Relaxed point defects in Cs3Zn3PAs2 (Cmcm)

Each is one defect in a periodic cell, named by the atoms that it adds and removes. Nearby atoms may have rearranged, and its site needn't be the most stable one. Unless it was free, the lattice is the bulk crystal's, which may come from another functional.

Cs in place of one As atom (As11Cs19P6Zn18, charge +3, atomic moments summing to 0.3 μB), loosely relaxed in r2SCAN:
54
Lattice="0 0 11.7788 6.2957 -10.8949 0 6.2957 10.8949 0" pbc="T T T"
P 6.162 -8.326 2.842
As 8.366 -4.785 2.835
Cs 4.266 1.98 2.802
P 6.308 6.147 2.816
As 4.185 -4.789 2.948
Zn 4.254 -2.394 2.95
Zn 8.378 -2.383 2.925
P 6.306 -1.289 2.911
Zn 10.535 1.245 2.948
Zn 6.24 8.447 2.929
Zn 6.283 -5.985 2.956
As 2.098 -1.257 2.982
As 10.479 -1.161 2.976
Zn 7.222 0.693 2.961
Zn 1.194 0.84 2.971
As 8.49 2.576 3.01
Zn 8.318 5.039 2.955
Zn 4.249 5.296 3.292
Cs 6.331 -3.635 5.94
Cs 8.352 7.259 5.948
Cs 4.24 -7.218 5.963
Cs 8.293 -7.221 6
Cs 10.5 -3.604 6.02
Cs 6.37 3.673 6.029
Cs 4.23 -0.09 6.121
Cs 12.519 -0.054 6.087
Cs 8.459 -0.036 6.101
Zn 6.285 -8.381 8.84
Zn 4.259 -4.869 8.827
Zn 8.345 -4.868 8.845
As 4.197 -2.423 8.777
As 8.397 -2.429 8.837
Zn 2.021 -1.247 8.809
Zn 6.317 -1.15 8.82
Zn 10.546 -1.242 8.837
As 2.096 1.222 8.837
As 10.494 1.23 8.833
Zn 4.256 2.405 8.848
Zn 8.342 2.407 8.832
As 8.39 4.861 8.836
Zn 6.29 6.141 8.847
P 6.288 8.478 8.831
P 6.3 -6.034 8.86
P 6.296 1.216 8.859
As 4.201 4.844 8.858
Cs 4.195 -0.181 11.488
Cs 8.309 -7.204 11.629
Cs 8.467 -0.037 11.579
Cs 12.517 -0.047 11.6
Cs 6.388 3.708 11.623
Cs 2.088 -3.609 11.693
Cs 6.285 -3.632 11.699
Cs 10.467 3.668 11.705
Cs 4.205 7.273 11.739

Cs in place of one As atom (As11Cs19P6Zn18, charge +1, atomic moments summing to 0.2 μB), relaxed in r2SCAN:
54
Lattice="0 0 11.7788 6.2957 -10.8949 0 6.2957 10.8949 0" pbc="T T T"
Zn 6.546 1.047 2.222
P 6.187 -8.444 2.876
Zn 6.297 -6.115 2.935
As 4.249 -4.852 2.912
Zn 4.476 -2.451 2.939
As 10.542 -1.234 2.891
Zn 1.2 0.693 2.854
Zn 4.344 5.63 2.884
Zn 6.324 8.418 2.941
As 8.375 -4.872 3.002
Zn 8.384 -2.401 2.996
As 2.211 -1.351 2.952
P 6.394 -1.214 3.036
Zn 10.485 1.212 3.007
Zn 8.465 4.793 2.975
P 6.501 6.091 2.966
As 8.39 2.404 3.189
Cs 3.926 2.355 3.411
Cs 4.261 -7.225 5.944
Cs 2.148 -3.637 5.921
Cs 8.36 -0.015 5.863
Cs 6.309 -3.675 5.955
Cs 10.511 -3.544 5.992
Cs 12.527 -0.044 6.028
Cs 6.362 3.729 5.988
Cs 8.193 -7.134 6.133
Cs 4.268 -0.195 6.06
As 8.385 -2.408 8.814
Zn 2.053 -1.251 8.827
Zn 10.538 -1.23 8.806
Zn 6.313 -1.118 8.841
As 2.092 1.218 8.785
P 6.294 1.23 8.775
As 10.476 1.228 8.785
Zn 4.26 2.404 8.781
Zn 8.328 2.403 8.793
As 4.197 4.871 8.811
As 8.41 4.861 8.801
Zn 6.315 6.145 8.831
P 6.302 8.486 8.82
Zn 6.267 -8.401 8.864
Zn 4.266 -4.873 8.868
Zn 8.331 -4.843 8.884
As 4.217 -2.431 8.854
P 6.297 -6.045 8.982
Cs 10.518 -3.563 11.643
Cs 12.508 -0.053 11.582
Cs 2.12 -3.651 11.741
Cs 4.141 -0.104 11.673
Cs 8.452 -0.027 11.651
Cs 2.115 3.602 11.687
Cs 6.359 3.755 11.692
Cs 6.35 -3.603 11.773
Cs 10.427 3.601 11.771

Cs in place of one As atom (As11Cs19P6Zn18, charge -1, atomic moments summing to 0.3 μB), loosely relaxed in r2SCAN:
54
Lattice="0 0 11.7788 6.2957 -10.8949 0 6.2957 10.8949 0" pbc="T T T"
Cs 0.033 0.013 0.04
Cs 8.356 0.005 0.029
Cs 4.251 2.102 2.374
P 6.256 -8.442 2.636
Zn 4.27 5.452 2.598
As 2.146 -1.182 2.737
P 6.289 -1.231 2.715
As 8.378 2.448 2.663
Zn 10.527 1.279 2.816
Zn 6.248 -6.144 2.909
Zn 4.264 -2.399 2.892
Zn 8.318 -2.351 2.906
Zn 8.377 4.853 2.902
Zn 6.345 8.485 2.922
As 4.198 -4.839 3.009
As 10.499 -1.199 2.975
P 6.391 6.132 3.039
As 8.334 -4.808 3.063
Zn 6.715 0.906 3.736
Zn 1.627 1.114 3.679
Cs 2.109 -3.566 5.84
Cs 10.497 3.513 5.783
Cs 6.268 -3.56 5.854
Cs 4.15 -0.141 5.928
Cs 6.256 3.686 5.867
Cs 4.216 7.278 5.877
Cs 8.374 -7.14 5.951
Cs 8.569 -0.127 6.04
Cs 12.479 -0.095 6.046
P 6.284 -6.062 8.736
As 8.394 4.838 8.67
Zn 6.293 -8.411 8.832
Zn 4.251 -4.897 8.756
Zn 8.321 -4.87 8.776
As 4.196 -2.461 8.827
Zn 2.039 -1.249 8.836
Zn 6.298 -1.155 8.823
Zn 4.257 2.391 8.85
Zn 8.329 2.382 8.803
As 4.195 4.856 8.825
Zn 6.296 6.13 8.765
As 8.384 -2.432 8.868
Zn 10.552 -1.236 8.891
As 2.101 1.212 8.897
P 6.293 1.199 8.854
As 10.488 1.224 8.911
P 6.298 8.47 8.858
Cs 4.244 -0.254 11.569
Cs 6.41 3.744 11.623
Cs 4.199 -7.149 11.681
Cs 8.287 -7.149 11.674
Cs 10.489 -3.525 11.686
Cs 6.277 -3.74 11.765
Cs 8.356 7.173 11.758

Zn in place of one P atom (As12Cs18P5Zn19, charge +3), relaxed in r2SCAN:
54
Lattice="0 0 11.7788 6.2957 -10.8949 0 6.2957 10.8949 0" pbc="T T T"
Zn 6.304 -8.321 2.941
Zn 6.295 -5.639 2.944
As 4.111 -4.822 2.934
Zn 4.303 -2.359 2.941
Zn 8.286 -2.359 2.949
As 10.52 -1.332 2.929
P 6.295 -1.214 2.945
Zn 2.5 0.956 2.944
Zn 10.09 0.956 2.945
Zn 6.296 1.096 2.941
Zn 4.297 4.884 2.944
Zn 8.294 4.886 2.944
P 6.295 6.029 2.943
Zn 6.296 8.32 2.944
As 8.482 -4.822 2.953
As 2.071 -1.331 2.961
As 4.257 2.461 2.952
As 8.333 2.461 2.953
Cs 6.296 -3.598 5.998
Cs 4.248 -0.02 6.015
Cs 8.352 -0.024 6.014
Cs 2.127 3.649 6.001
Cs 6.299 3.629 5.962
Cs 10.458 3.659 6.003
Cs 8.38 7.244 5.976
Cs 4.216 7.257 5.974
Cs 6.29 10.844 5.988
Zn 6.29 -8.393 8.827
P 6.292 -6.045 8.837
Zn 4.258 -4.856 8.835
Zn 8.326 -4.855 8.841
As 4.19 -2.412 8.831
As 8.395 -2.412 8.837
Zn 2.038 -1.229 8.834
Zn 10.547 -1.23 8.835
Zn 6.292 -1.136 8.825
As 2.094 1.224 8.834
P 6.291 1.217 8.833
As 10.488 1.224 8.834
Zn 4.26 2.4 8.842
Zn 8.322 2.399 8.84
As 4.194 4.853 8.816
Zn 6.292 6.137 8.831
P 6.293 8.487 8.833
As 8.39 4.852 8.852
Cs 6.291 -3.598 11.672
Cs 4.234 -0.019 11.658
Cs 8.342 -0.017 11.656
Cs 6.289 3.624 11.712
Cs 10.455 3.647 11.672
Cs 2.136 3.66 11.662
Cs 4.209 7.245 11.694
Cs 8.375 7.258 11.697
Cs 6.298 10.841 11.68

Zn in place of one P atom (As12Cs18P5Zn19, charge -1), loosely relaxed in r2SCAN:
54
Lattice="0 0 11.7788 6.2957 -10.8949 0 6.2957 10.8949 0" pbc="T T T"
Cs 4.205 -7.237 0
Cs 4.195 -0.007 0.029
Cs 8.405 -0.003 0.028
Cs 6.308 3.644 0.014
Cs 4.226 7.306 0.006
Cs 8.359 7.278 0.013
Cs 6.318 10.814 0.041
Cs 6.289 -3.646 0.05
As 4.17 -4.881 2.85
As 8.407 -4.893 2.825
Zn 2.148 1.269 2.781
Zn 10.448 1.264 2.764
Zn 6.302 -8.575 2.853
Zn 6.3 1.099 2.945
As 4.281 2.401 2.913
As 8.319 2.399 2.94
Zn 4.281 4.849 2.937
Zn 8.309 4.846 2.946
Zn 4.244 -2.426 2.957
Zn 8.339 -2.437 2.952
P 6.295 -1.265 2.954
P 6.295 6.051 2.963
Zn 6.296 8.397 2.992
As 2.116 -1.235 3.069
As 10.471 -1.24 3.074
Zn 6.284 -6.063 3.304
Cs 6.288 -10.813 5.846
Cs 4.214 0.021 5.849
Cs 8.361 0.007 5.85
Cs 6.281 -3.659 5.895
Cs 2.185 3.616 5.874
Cs 6.288 3.645 5.876
Cs 10.401 3.594 5.88
Cs 4.202 7.238 5.888
Cs 8.381 7.248 5.891
Zn 6.292 -8.381 8.84
P 6.293 -6.035 8.82
Zn 4.256 -4.853 8.83
Zn 8.329 -4.854 8.823
As 4.194 -2.398 8.839
As 8.385 -2.402 8.831
Zn 2.033 -1.217 8.832
Zn 10.547 -1.22 8.828
Zn 6.289 -1.115 8.837
As 2.095 1.23 8.833
P 6.295 1.234 8.846
As 10.492 1.227 8.845
Zn 4.257 2.41 8.836
Zn 8.332 2.409 8.828
Zn 6.293 6.152 8.837
P 6.291 8.499 8.792
As 4.203 4.867 8.862
As 8.388 4.866 8.85
Cs 2.107 3.643 11.77

Zn in place of one P atom (As12Cs18P5Zn19, charge -3), loosely relaxed in r2SCAN:
54
Lattice="0 0 11.7788 6.2957 -10.8949 0 6.2957 10.8949 0" pbc="T T T"
Cs 2.128 -3.659 0.03
Cs 6.306 -3.703 0.043
Cs 10.509 -3.599 0.012
Cs 2.144 3.62 0.012
Cs 10.414 3.607 0.027
Cs 6.296 3.674 0.028
Cs 4.214 0.023 0.061
Cs 8.403 0.03 0.055
Cs 6.311 10.805 0.051
Zn 6.284 -8.501 2.685
Zn 6.277 -6.047 2.68
Zn 2.086 1.265 2.833
As 8.438 -4.854 2.939
As 2.117 -1.253 2.906
P 6.294 -1.255 2.909
Zn 10.494 1.251 2.861
Zn 4.28 4.848 2.94
P 6.305 6.033 2.923
Zn 6.297 8.383 2.947
Zn 4.24 -2.421 3.003
Zn 8.348 -2.419 2.952
As 10.468 -1.253 3.049
Zn 6.297 1.12 2.974
As 4.255 2.394 2.978
As 8.339 2.394 3.01
Zn 8.334 4.85 2.971
As 4.178 -4.855 3.155
Cs 6.284 -10.838 5.761
Cs 8.363 -7.25 5.798
Cs 6.319 -3.666 5.835
Cs 4.19 0.005 5.831
Cs 8.352 -0.02 5.838
Cs 10.484 3.559 5.842
Cs 6.268 3.662 5.887
Cs 4.226 7.272 5.872
Cs 8.341 7.314 5.896
Zn 6.292 -8.394 8.827
P 6.294 -6.043 8.792
Zn 4.261 -4.861 8.829
Zn 8.329 -4.862 8.833
As 4.199 -2.399 8.844
As 8.388 -2.4 8.85
Zn 2.031 -1.218 8.826
Zn 10.555 -1.225 8.821
Zn 6.292 -1.118 8.847
As 2.095 1.227 8.791
P 6.293 1.236 8.845
As 10.493 1.218 8.818
Zn 4.249 2.411 8.833
Zn 8.334 2.409 8.832
As 4.198 4.872 8.825
As 8.397 4.871 8.786
Zn 6.295 6.148 8.827
P 6.296 8.493 8.831

Zn in place of one As atom (As11Cs18P6Zn19, charge +1), relaxed in r2SCAN:
54
Lattice="0 0 11.7788 6.2957 -10.8949 0 6.2957 10.8949 0" pbc="T T T"
P 6.217 -8.521 2.93
Zn 6.222 -6.202 2.928
As 8.323 -4.887 2.92
As 4.202 -4.849 2.929
Zn 4.276 -2.405 2.947
Zn 8.355 -2.398 2.917
As 10.505 -1.272 2.925
As 2.112 -1.236 2.929
P 6.319 -1.247 2.926
Zn 6.42 1.119 2.929
Zn 10.547 1.172 2.926
As 8.461 2.368 2.906
Zn 8.411 4.792 2.934
Zn 4.254 5.285 2.939
P 6.387 6.017 2.936
Zn 6.302 8.392 2.931
Zn 1.905 1.245 2.964
Zn 4.188 2.091 2.965
Cs 8.348 -7.244 5.907
Cs 2.102 -3.629 5.896
Cs 6.287 -3.629 5.893
Cs 0.001 0.001 5.891
Cs 4.212 -0.007 5.9
Cs 8.388 0.004 5.882
Cs 6.304 3.634 5.877
Cs 10.497 3.607 5.892
Cs 10.504 -3.582 5.96
Zn 6.288 -8.386 8.826
P 6.291 -6.036 8.832
Zn 4.253 -4.854 8.832
Zn 8.324 -4.848 8.831
As 4.194 -2.392 8.821
As 8.389 -2.394 8.811
Zn 2.031 -1.213 8.829
Zn 10.555 -1.209 8.828
Zn 6.295 -1.113 8.823
As 2.097 1.237 8.826
P 6.292 1.232 8.819
As 10.489 1.232 8.815
Zn 4.256 2.413 8.836
Zn 8.33 2.406 8.822
As 4.193 4.862 8.82
As 8.389 4.857 8.81
Zn 6.297 6.145 8.823
P 6.297 8.495 8.82
Cs 8.359 -7.267 11.745
Cs 2.099 -3.627 11.738
Cs 6.288 -3.63 11.739
Cs 10.502 -3.578 11.672
Cs 4.211 0.007 11.749
Cs 8.385 -0.005 11.739
Cs 10.498 3.615 11.732
Cs -0.001 0.001 11.755
Cs 6.301 3.633 11.754

Zn in place of one As atom (As11Cs18P6Zn19, charge +3), relaxed in r2SCAN:
54
Lattice="0 0 11.7788 6.2957 -10.8949 0 6.2957 10.8949 0" pbc="T T T"
P 6.236 -8.442 2.929
Zn 6.256 -6.119 2.947
As 4.198 -4.866 2.94
As 8.327 -4.843 2.936
Zn 4.267 -2.468 2.941
Zn 8.385 -2.365 2.942
As 2.144 -1.3 2.931
As 10.493 -1.217 2.94
Zn 6.768 0.86 2.947
Zn 1.595 0.962 2.944
Zn 10.55 1.19 2.944
Zn 4.167 2.514 2.945
Zn 8.371 4.891 2.946
Zn 4.255 5.372 2.941
P 6.378 6.082 2.948
Zn 6.251 8.437 2.945
P 6.277 -1.319 2.953
As 8.439 2.463 2.956
Cs 4.211 -7.269 5.954
Cs 8.337 -7.249 5.999
Cs 6.296 -3.652 5.962
Cs 10.502 -3.586 6.01
Cs 4.215 -0.042 5.99
Cs 8.43 -0.022 6.017
Cs 12.563 -0.031 6.012
Cs 6.322 3.651 5.984
Cs 8.393 7.259 5.963
Zn 6.287 -8.397 8.825
P 6.292 -6.046 8.845
Zn 4.255 -4.863 8.837
Zn 8.329 -4.857 8.837
As 4.199 -2.408 8.831
As 8.386 -2.411 8.832
Zn 2.039 -1.231 8.837
Zn 10.549 -1.228 8.828
Zn 6.297 -1.128 8.828
As 2.099 1.222 8.837
P 6.293 1.224 8.83
As 10.489 1.227 8.828
Zn 4.255 2.404 8.837
Zn 8.333 2.402 8.832
As 4.194 4.855 8.829
As 8.39 4.852 8.818
Zn 6.292 6.141 8.833
P 6.297 8.486 8.83
Cs 8.419 -0.015 11.648
Cs 8.347 -7.253 11.673
Cs 6.29 -3.643 11.703
Cs 10.496 -3.588 11.656
Cs 4.222 -0.039 11.676
Cs 12.552 -0.032 11.65
Cs 10.491 3.625 11.708
Cs 6.323 3.657 11.676
Cs 8.387 7.252 11.694

Zn in place of one As atom (As11Cs18P6Zn19, charge -1), loosely relaxed in r2SCAN:
54
Lattice="0 0 11.7788 6.2957 -10.8949 0 6.2957 10.8949 0" pbc="T T T"
Cs 6.29 -10.865 0.04
Cs 4.21 -7.252 0.009
Cs 8.309 -7.273 0.01
Cs 6.309 -3.657 0.003
Cs 8.402 0.005 0.035
Cs 4.223 0.093 0.035
Zn 4.27 4.883 2.586
As 2.106 -1.21 2.801
P 6.318 -1.235 2.8
As 4.197 -4.855 2.922
Zn 4.268 -2.402 2.868
Zn 8.324 -2.444 2.92
As 10.498 -1.264 2.917
Zn 10.544 1.218 2.933
Zn 8.35 4.836 2.939
Zn 6.328 8.376 2.921
P 6.234 -8.494 2.971
Zn 6.282 -6.15 2.957
Zn 4.199 2.321 2.997
As 8.44 2.388 2.951
P 6.316 6.015 3.032
As 8.401 -4.902 3.051
Zn 6.324 1.164 3.081
Zn 2 1.319 3.1
Cs 4.177 -0.076 5.836
Cs 0.011 0.003 5.84
Cs 8.359 -0.011 5.84
Cs 6.266 3.629 5.843
Cs 4.217 7.25 5.824
Cs 4.197 -7.256 5.859
Cs 8.365 -7.241 5.9
Cs 2.106 -3.613 5.859
Cs 6.278 -3.593 5.874
Zn 6.286 -8.378 8.827
P 6.287 -6.027 8.8
Zn 8.334 -4.852 8.828
Zn 4.253 -4.848 8.825
As 8.392 -2.399 8.832
Zn 2.03 -1.214 8.838
Zn 10.553 -1.22 8.83
Zn 6.293 -1.113 8.828
As 2.089 1.233 8.828
P 6.293 1.229 8.804
As 10.488 1.232 8.809
Zn 4.253 2.405 8.825
Zn 8.332 2.409 8.814
As 4.194 4.856 8.828
As 8.387 4.866 8.785
Zn 6.286 6.144 8.81
P 6.293 8.495 8.818
As 4.194 -2.393 8.872
Cs 6.39 3.587 11.771
Cs 4.228 7.244 11.759
Cs 8.386 7.242 11.766

Zn in place of one As atom (As11Cs18P6Zn19, charge -3), loosely relaxed in r2SCAN:
54
Lattice="0 0 11.7788 6.2957 -10.8949 0 6.2957 10.8949 0" pbc="T T T"
Cs 4.203 -7.237 0.022
Cs 2.112 -3.592 0.014
Cs 6.334 -3.648 0.04
Cs 6.291 3.568 0.043
Cs 8.368 -7.274 0.063
Cs 0.023 0.025 0.071
Cs 4.215 -0.028 0.088
Cs 8.4 0.004 0.061
Cs 4.213 7.197 0.062
P 6.329 6.054 2.798
As 4.205 -4.864 2.932
Zn 4.259 -2.408 2.944
As 10.495 -1.253 2.927
P 6.307 -1.241 2.873
Zn 6.262 1.173 2.892
Zn 2.058 1.302 2.921
Zn 4.196 2.409 2.89
Zn 4.268 4.863 2.926
Zn 8.344 4.852 2.916
Zn 6.333 8.378 2.927
P 6.255 -8.504 2.967
Zn 6.294 -6.154 2.964
Zn 8.305 -2.419 2.983
Zn 10.539 1.244 2.951
As 8.418 2.394 2.954
As 8.378 -4.849 3.082
As 2.089 -1.233 3.061
Cs 4.19 0.026 5.793
Cs 8.367 0.007 5.823
Cs 12.564 0.004 5.825
Cs 2.092 3.577 5.844
Cs 6.31 3.609 5.813
Cs 4.219 7.211 5.829
Cs 4.206 -7.234 5.875
Cs 6.264 -3.601 5.885
Cs 8.374 7.236 5.86
Zn 6.3 -8.377 8.841
P 6.297 -6.024 8.812
Zn 8.34 -4.861 8.828
Zn 4.259 -4.846 8.837
As 4.196 -2.396 8.827
As 8.395 -2.399 8.836
Zn 2.036 -1.22 8.834
Zn 10.553 -1.222 8.834
Zn 6.292 -1.115 8.838
As 2.094 1.225 8.848
P 6.293 1.225 8.809
As 10.491 1.24 8.835
Zn 4.254 2.394 8.833
Zn 8.325 2.415 8.825
As 4.197 4.848 8.827
Zn 6.286 6.14 8.838
P 6.291 8.494 8.842
As 8.387 4.874 8.852

Zn in place of one As atom (As11Cs18P6Zn19, charge -2, atomic moments summing to 0.4 μB), loosely relaxed in r2SCAN:
54
Lattice="0 0 11.7788 6.2957 -10.8949 0 6.2957 10.8949 0" pbc="T T T"
Cs 4.22 -7.244 0.022
Cs 8.377 -7.246 0.043
Cs 2.105 -3.601 0.002
Cs 6.299 -3.637 0.018
Cs 6.315 3.611 0.038
Cs 4.204 7.22 0.05
Cs 0.024 0.014 0.065
Cs 4.218 -0.026 0.077
Cs 8.386 0.004 0.054
As 4.199 -4.862 2.943
Zn 4.267 -2.411 2.948
Zn 8.318 -2.428 2.944
As 10.497 -1.257 2.928
Zn 6.285 1.174 2.88
Zn 2.035 1.303 2.893
Zn 4.197 2.368 2.904
As 8.43 2.391 2.94
Zn 8.346 4.842 2.935
P 6.32 6.032 2.864
Zn 6.326 8.371 2.948
P 6.248 -8.5 2.959
Zn 6.284 -6.157 2.95
As 8.375 -4.869 2.951
As 2.092 -1.236 3.013
P 6.316 -1.24 2.971
Zn 10.544 1.235 2.953
Zn 4.262 4.866 3.017
Cs 4.198 0.033 5.805
Cs 8.371 0.01 5.824
Cs 12.574 0.006 5.826
Cs 6.33 3.618 5.835
Cs 4.21 7.221 5.847
Cs 8.348 -7.293 5.854
Cs 4.195 -7.241 5.865
Cs 6.276 -3.617 5.885
Cs 8.384 7.243 5.872
Zn 6.296 -8.378 8.832
P 6.296 -6.029 8.82
Zn 8.338 -4.858 8.831
Zn 4.258 -4.846 8.831
As 4.192 -2.392 8.82
As 8.395 -2.399 8.84
Zn 2.032 -1.217 8.834
Zn 10.553 -1.222 8.833
Zn 6.292 -1.115 8.831
As 2.095 1.228 8.84
P 6.293 1.226 8.821
As 10.491 1.237 8.839
Zn 4.255 2.403 8.838
Zn 8.325 2.413 8.827
As 4.197 4.853 8.821
Zn 6.288 6.138 8.842
P 6.291 8.49 8.833
As 8.394 4.867 8.858

Zn in place of one Cs atom (As12Cs17P6Zn19, charge +1), relaxed in r2SCAN:
54
Lattice="0 0 11.7788 6.2957 -10.8949 0 6.2957 10.8949 0" pbc="T T T"
Zn 12.567 -0.01 2.295
Zn 6.274 -6.11 2.858
As 4.161 -4.897 2.864
As 8.384 -4.899 2.862
Zn 4.344 -2.493 2.854
Zn 8.211 -2.497 2.855
P 6.277 -1.218 2.892
Zn 6.269 1.107 2.911
As 4.221 2.419 2.939
As 8.322 2.418 2.936
Zn 4.242 4.855 2.896
Zn 8.303 4.853 2.878
P 6.273 6.002 2.913
P 6.272 -8.553 2.978
As 2.068 -1.239 2.965
As 10.476 -1.239 2.968
Zn 2.136 1.276 2.997
Zn 10.407 1.276 3.002
Zn 6.272 8.284 2.98
Cs 4.187 -7.234 5.92
Cs 8.363 -7.233 5.921
Cs 6.281 -3.658 5.935
Cs 10.451 -3.663 5.92
Cs 4.222 -0.031 5.923
Cs 8.33 -0.032 5.923
Cs 6.277 3.625 5.908
Cs 8.399 7.229 5.919
Cs 12.573 -0.015 6.006
As 2.088 1.216 8.732
As 10.462 1.223 8.727
P 6.273 8.465 8.705
Zn 6.276 -8.426 8.795
P 6.275 -6.06 8.824
Zn 4.238 -4.869 8.835
Zn 8.311 -4.863 8.832
As 4.168 -2.414 8.802
As 8.382 -2.408 8.812
Zn 1.987 -1.224 8.815
Zn 10.562 -1.216 8.818
Zn 6.272 -1.138 8.839
P 6.27 1.21 8.814
Zn 4.235 2.397 8.801
Zn 8.304 2.395 8.791
As 4.171 4.85 8.833
As 8.374 4.848 8.837
Zn 6.272 6.128 8.789
Cs 6.273 -3.658 11.647
Cs 8.307 -7.407 11.682
Cs 4.054 -0.002 11.683
Cs 8.487 0.002 11.687
Cs 10.532 3.491 11.686
Cs 6.271 3.621 11.697
Cs 4.27 7.37 11.683
Cs 8.283 7.37 11.68

One Cs vacancy (As32Cs47P16Zn48, charge -1), relaxed in r2SCAN:
143
Lattice="-12.5913 0 11.7788 -12.5913 0 -11.7788 0 -14.5266 11.7788" pbc="T T T"
Zn -12.576 -2.497 -8.811
As -10.499 -1.221 -8.715
Cs -14.679 -3.622 -5.885
Cs -10.494 -3.647 -5.88
Cs -16.79 -0.009 -5.898
Cs -8.385 -0.003 -5.858
Zn -18.937 -1.105 -2.973
P -12.586 -9.679 -2.945
Zn -14.627 -8.499 -2.944
Zn -10.55 -8.516 -2.931
As -10.493 -6.054 -2.937
As -14.693 -6.04 -2.949
Zn -16.86 -4.852 -2.93
Zn -8.342 -4.877 -2.927
Zn -12.597 -4.765 -2.941
As -16.81 -2.401 -2.934
P -12.599 -2.411 -2.942
As -8.393 -2.417 -2.931
Zn -14.654 -1.239 -2.924
Zn -10.562 -1.242 -2.932
Zn -6.298 -1.134 -2.927
Cs -10.404 -11.067 0.003
Cs -14.652 -10.897 -0.001
Cs -12.585 -7.286 0.002
Cs -8.379 -7.291 0.009
Cs -16.811 -7.24 -0.001
Cs -14.7 -3.626 0.005
Cs -10.514 -3.64 0.003
Cs -6.287 -3.642 0.002
Cs -18.989 -3.451 0.007
Cs -17.01 0 0.001
Cs -12.622 0.001 0
Cs -8.384 0.001 0.002
Cs -4.177 0 0.001
Zn -14.611 -13.287 2.93
As -16.783 -12.111 2.945
P -12.576 -12.123 2.94
Zn -12.579 -9.774 2.938
Zn -16.841 -9.653 2.94
P -18.889 -8.475 2.942
As -10.494 -8.487 2.943
P -6.297 -8.487 2.941
Zn -18.893 -6.115 2.938
Zn -6.288 -6.133 2.949
Zn -14.628 -6.023 2.946
Zn -10.553 -6.029 2.945
As -4.192 -4.854 2.948
As -20.988 -4.825 2.941
P -12.595 -4.849 2.947
Zn -12.595 -2.495 2.94
Zn -8.327 -2.395 2.937
Zn -4.248 -2.394 2.928
As -14.698 -1.212 2.938
As -10.496 -1.218 2.937
P -6.293 -1.219 2.928
As -2.093 -1.214 2.935
Zn -10.517 -13.311 2.968
As -8.396 -12.11 3.049
Zn -8.328 -9.667 2.965
As -14.687 -8.48 2.952
As -8.396 -4.852 2.955
As -16.794 -4.848 2.95
Zn -16.847 -2.393 2.977
Zn -20.924 -2.347 2.976
P -18.879 -1.226 3.077
Cs -12.606 -14.518 5.898
Cs -18.897 -10.882 5.882
Cs -14.682 -10.902 5.883
Cs -10.515 -10.896 5.895
Cs -6.28 -10.9 5.892
Cs -25.174 -7.262 5.889
Cs -20.978 -7.262 5.889
Cs -16.806 -7.263 5.889
Cs -12.586 -7.262 5.889
Cs -8.387 -7.262 5.889
Cs -4.207 -7.262 5.889
Cs -18.898 -3.643 5.896
Cs -14.683 -3.622 5.894
Cs -10.515 -3.627 5.885
Cs -6.28 -3.624 5.886
Cs -12.606 -0.008 5.88
P -18.877 -13.298 8.706
As -8.398 -2.412 8.731
As -14.699 -13.31 8.84
As -10.497 -13.309 8.844
As -2.091 -13.309 8.847
Zn -20.934 -12.178 8.802
Zn -16.858 -12.131 8.803
Zn -8.338 -12.129 8.843
Zn -12.608 -12.028 8.842
As -20.987 -9.698 8.839
As -16.793 -9.678 8.831
P -12.594 -9.674 8.832
As -8.396 -9.67 8.826
As -4.191 -9.674 8.834
Zn -14.639 -8.503 8.83
Zn -10.564 -8.492 8.838
Zn -18.904 -8.41 8.84
Zn -6.3 -8.392 8.829
P -18.886 -6.051 8.84
As -14.685 -6.044 8.823
As -10.492 -6.037 8.841
P -6.295 -6.037 8.834
Zn -16.85 -4.872 8.841
Zn -8.338 -4.855 8.82
Zn -12.591 -4.752 8.844
As -16.785 -2.415 8.835
P -12.579 -2.402 8.845
Zn -10.533 -1.216 8.809
P -6.293 -13.306 8.852
Zn -4.258 -12.133 8.85
Zn -14.626 -1.237 8.853
Cs -24.984 -14.524 11.782
Cs -18.989 -11.073 11.775
Cs -14.699 -10.897 11.776
Cs -10.514 -10.885 11.777
Cs -6.287 -10.883 11.779
Cs -16.81 -7.286 11.78
Cs -12.585 -7.238 11.779
Cs -8.379 -7.233 11.773
Cs -14.653 -3.628 11.784
Cs -10.403 -3.459 11.779
Zn -6.283 -13.391 14.707
Zn -14.642 -13.284 14.703
Zn -10.55 -13.284 14.71
As -16.809 -12.123 14.715
P -12.598 -12.114 14.723
As -8.393 -12.108 14.709
Zn -12.586 -9.761 14.72
Zn -16.849 -9.671 14.712
Zn -8.333 -9.65 14.705
As -14.694 -8.483 14.729
As -10.495 -8.472 14.718
Zn -14.617 -6.028 14.721
Zn -10.54 -6.008 14.715
P -12.588 -4.848 14.724
Zn -18.924 -13.418 14.754
Cs -8.385 -14.521 17.636
Cs -16.789 -14.514 17.676
Cs -14.678 -10.903 17.662
Cs -10.494 -10.878 17.66
As -10.498 -13.307 20.495
Zn -12.586 -12.029 20.595
